Relaxed surfaces of Sb2Se3 (P-31m)

Miller indices refer to the conventional cell with roughly a = 6.9 Å, c = 10.3 Å. A slab's termination, or an adsorbate's site, needn't be the most stable one. Unless it was free, the lattice is the bulk crystal's, which may come from another functional.

A (0001) slab (4 Sb and 6 Se atoms), relaxed in r2SCAN:
10
Lattice="6.7835 0 0 -3.3917 5.8747 0 0 0 20.8045" pbc="T T F"
Sb 3.392 1.958 7.137
Sb 0 3.916 7.137
Se 4.352 0 8.505
Se 1.216 2.106 8.505
Se -2.176 3.769 8.505
Se 2.432 0 12.299
Se -1.216 2.106 12.299
Se 2.176 3.769 12.299
Sb 3.392 1.958 13.667
Sb 0 3.916 13.667

A (0001) slab (4 Sb and 6 Se atoms), relaxed in r2SCAN:
10
Lattice="6.7835 0 0 -3.3917 5.8747 0 0 0 21.8016" pbc="T T F"
Se 2.442 0 7.126
Se -1.221 2.115 7.126
Se 2.171 3.759 7.126
Sb 3.392 1.958 8.498
Sb 0 3.916 8.498
Sb 3.392 1.958 13.304
Sb 0 3.916 13.304
Se 4.341 0 14.676
Se 1.221 2.115 14.676
Se -2.171 3.759 14.676

A (0001) slab (4 Sb and 6 Se atoms), relaxed in RPBE:
10
Lattice="6.7835 0 0 -3.3917 5.8747 0 0 0 21.168" pbc="T T F"
Sb 3.392 1.958 6.438
Sb 0 3.916 6.438
Se 4.372 0 7.838
Se 1.205 2.088 7.838
Se -2.186 3.787 7.838
Se 2.411 0 13.33
Se -1.205 2.088 13.33
Se 2.186 3.787 13.33
Sb 3.392 1.958 14.73
Sb 0 3.916 14.73

A (0001) slab with N added as an adsorbate (1 N, 4 Sb and 6 Se atoms, net moment 1 μB), relaxed in RPBE with the first 5 atoms held:
11
Lattice="6.7835 0 0 -3.3917 5.8747 0 0 0 21.168" pbc="T T F"
Sb 3.392 1.958 5.188
Sb 0 3.916 5.188
Se 4.372 0 6.588
Se 1.205 2.088 6.588
Se -2.186 3.787 6.588
Se 4.876 2.936 11.506
Se 1.792 0.81 11.949
Se 1.617 4.566 12.417
Sb -0.901 4.569 13.244
Sb 3.455 2.061 13.533
N 2.088 3.59 13.858

A (0001) slab with N added as an adsorbate (1 N, 4 Sb and 6 Se atoms), relaxed in RPBE with the first 5 atoms held:
11
Lattice="6.7835 0 0 -3.3917 5.8747 0 0 0 21.168" pbc="T T F"
Sb 3.392 1.958 5.188
Sb 0 3.916 5.188
Se 4.372 0 6.588
Se 1.205 2.088 6.588
Se -2.186 3.787 6.588
N 0.283 0.428 10.727
Se 5.491 1.132 11.265
Se -1.875 5.548 11.808
Se 1.357 3.365 13.342
Sb -0.978 2.192 13.666
Sb 1.474 0.87 14.168

A (0001) slab with N added as an adsorbate (1 N, 4 Sb and 6 Se atoms, net moment 1 μB), relaxed in RPBE with the first 5 atoms held:
11
Lattice="6.7835 0 0 -3.3917 5.8747 0 0 0 21.168" pbc="T T F"
Sb 3.392 1.958 5.188
Sb 0 3.916 5.188
Se 4.372 0 6.588
Se 1.205 2.088 6.588
Se -2.186 3.787 6.588
Se -0.533 1.809 11.143
N 0.967 1.012 11.802
Sb 4.328 1.701 12.969
Se -2.433 5.47 12.963
Sb 2.229 5.591 14.538
Se -1.063 2.262 15.13
